Relaxed structures: Im-3m Ta(110) on P212121 BaGeO3(001)

10 cells of Ta(110) on 3 of BaGeO3(001), with [1-10] along [100]; the film is strained by +3.8% and −1.4% in the plane and −1.5% along its normal. The learned potential PET-MAD placed the film on the substrate, for up to three pairs of terminations. DFT then relaxed up to 6 Å on each side of the interface, with the rest of the substrate held and the rest of the film rigid, and the same atoms of each slab alone.

The interface (Ba18Ge18O54Ta50), relaxed in r2SCAN+rVV10:
140
Lattice="4.5937 0 0 0 17.1001 0 0 0 43.2" pbc="T T F"
O 1.079 5.239 7.24
O 1.079 10.939 7.24
O 1.079 16.639 7.24
Ba 3.303 1.008 7.643
Ba 3.303 6.708 7.643
Ba 3.303 12.408 7.643
O 1.075 2.298 8.171
O 1.075 7.998 8.171
O 1.075 13.698 8.171
Ge 0.784 3.985 8.354
Ge 0.784 9.685 8.354
Ge 0.784 15.385 8.354
O 3.581 4.011 8.693
O 3.581 9.711 8.693
O 3.581 15.411 8.693
O 1.282 4.425 10.055
O 1.282 10.125 10.055
O 1.282 15.825 10.055
Ge 3.059 4.561 10.323
Ge 3.059 10.261 10.323
Ge 3.059 15.961 10.323
O 3.354 0.567 10.407
O 3.354 6.267 10.407
O 3.354 11.967 10.407
Ba 0.997 1.796 11.127
Ba 0.997 7.497 11.127
Ba 0.997 13.197 11.127
O 3.405 3.496 11.627
O 3.405 9.196 11.627
O 3.405 14.896 11.627
O 1.17 0.644 13.501
O 1.17 6.344 13.501
O 1.17 12.044 13.501
Ba 3.554 4.665 13.978
Ba 3.554 10.365 13.978
Ba 3.554 16.065 13.978
O 1.196 3.449 14.632
O 1.196 9.149 14.632
O 1.196 14.849 14.632
Ge 1.488 1.754 14.781
Ge 1.488 7.454 14.781
Ge 1.488 13.154 14.781
O 3.272 1.648 15.098
O 3.272 7.348 15.098
O 3.272 13.048 15.098
O 0.975 1.202 16.423
O 0.975 6.902 16.423
O 0.975 12.602 16.423
Ge 3.785 1.097 16.74
Ge 3.785 6.797 16.74
Ge 3.785 12.497 16.74
O 3.493 5.101 16.889
O 3.493 10.802 16.889
O 3.493 16.502 16.889
Ba 1.257 3.885 17.543
Ba 1.257 9.585 17.543
Ba 1.257 15.285 17.543
O 3.467 2.206 18.02
O 3.467 7.906 18.02
O 3.467 13.606 18.02
O 1.023 10.725 19.936
O 1.095 4.817 19.986
O 1.134 16.41 20.064
Ba 3.349 6.558 20.337
Ba 3.282 12.356 20.286
Ba 3.317 0.988 20.37
O 1.131 7.836 20.706
Ge 0.782 9.467 21.096
O 1.036 13.686 21.099
O 1.085 2.08 21.213
Ge 0.779 3.783 21.328
Ge 0.834 15.37 21.416
O 3.627 9.347 21.54
O 3.597 3.848 21.661
O 3.709 15.703 21.908
O 1.329 9.932 22.756
O 3.374 11.855 22.8
O 1.3 4.38 22.946
Ge 3.095 10.184 23.036
O 3.364 6.228 23.121
O 1.403 15.78 23.099
Ge 3.075 4.532 23.274
Ge 3.121 15.675 23.62
Ba 0.981 7.363 23.847
Ba 1.023 12.774 23.754
Ba 1.062 1.624 24.035
O 3.42 3.272 24.441
O 3.427 0.071 24.47
O 3.497 9.415 24.526
O 3.399 14.193 24.488
Ta 3.386 3.476 26.532
Ta 3.405 10.116 26.505
Ta 3.385 0.039 26.598
Ta 3.376 13.667 26.583
Ta 1.089 5.109 26.974
Ta 3.384 6.716 26.988
Ta 1.097 11.919 26.993
Ta 1.083 15.401 27.049
Ta 1.092 1.705 27.117
Ta 1.101 8.467 27.103
Ta 3.381 11.942 29.023
Ta 3.378 15.351 29.035
Ta 3.379 1.678 29.067
Ta 3.38 5.072 29.137
Ta 3.385 8.537 29.096
Ta 1.083 13.645 29.147
Ta 1.081 3.409 29.177
Ta 1.086 6.784 29.208
Ta 1.084 10.237 29.154
Ta 1.081 17.055 29.187
Ta 1.083 1.675 31.414
Ta 3.379 3.385 31.414
Ta 1.083 5.095 31.414
Ta 3.379 6.805 31.414
Ta 1.083 8.515 31.414
Ta 3.379 10.225 31.414
Ta 1.083 11.935 31.414
Ta 3.379 13.645 31.414
Ta 1.083 15.355 31.414
Ta 3.379 17.065 31.414
Ta 3.382 1.674 33.747
Ta 1.085 3.384 33.747
Ta 3.382 5.094 33.747
Ta 1.085 6.804 33.747
Ta 3.382 8.514 33.747
Ta 1.085 10.224 33.747
Ta 3.382 11.934 33.747
Ta 1.085 13.644 33.747
Ta 3.382 15.354 33.747
Ta 1.085 17.064 33.747
Ta 1.092 1.674 35.909
Ta 3.389 3.384 35.909
Ta 1.092 5.094 35.909
Ta 3.389 6.804 35.909
Ta 1.092 8.514 35.909
Ta 3.389 10.224 35.909
Ta 1.092 11.934 35.909
Ta 3.389 13.644 35.909
Ta 1.092 15.354 35.909
Ta 3.389 17.064 35.909

The strained slab of Im-3m Ta(110) alone (Ta50), relaxed in r2SCAN+rVV10:
50
Lattice="4.5937 0 0 0 17.1001 0 0 0 22.4" pbc="T T F"
Ta 1.079 1.691 6.736
Ta 3.376 3.401 6.736
Ta 1.079 5.11 6.736
Ta 3.376 6.82 6.736
Ta 1.079 8.531 6.736
Ta 3.376 10.24 6.736
Ta 1.079 11.95 6.736
Ta 3.376 13.661 6.736
Ta 1.079 15.37 6.736
Ta 3.376 17.08 6.736
Ta 3.374 1.69 8.917
Ta 1.077 3.4 8.917
Ta 3.374 5.11 8.917
Ta 1.077 6.82 8.917
Ta 3.374 8.53 8.917
Ta 1.077 10.24 8.917
Ta 3.374 11.95 8.917
Ta 1.077 13.661 8.917
Ta 3.374 15.37 8.917
Ta 1.077 17.081 8.917
Ta 1.075 1.69 11.201
Ta 3.372 3.4 11.201
Ta 1.075 5.11 11.201
Ta 3.372 6.82 11.201
Ta 1.075 8.53 11.201
Ta 3.372 10.24 11.201
Ta 1.075 11.95 11.201
Ta 3.372 13.66 11.201
Ta 1.075 15.37 11.201
Ta 3.372 17.08 11.201
Ta 3.374 1.69 13.534
Ta 1.077 3.4 13.534
Ta 3.374 5.109 13.534
Ta 1.077 6.819 13.534
Ta 3.374 8.53 13.534
Ta 1.077 10.24 13.534
Ta 3.374 11.95 13.534
Ta 1.077 13.66 13.534
Ta 3.374 15.37 13.534
Ta 1.077 17.08 13.534
Ta 1.085 1.689 15.696
Ta 3.381 3.399 15.696
Ta 1.085 5.109 15.696
Ta 3.381 6.819 15.696
Ta 1.085 8.529 15.696
Ta 3.381 10.239 15.696
Ta 1.085 11.949 15.696
Ta 3.381 13.659 15.696
Ta 1.085 15.369 15.696
Ta 3.381 17.079 15.696
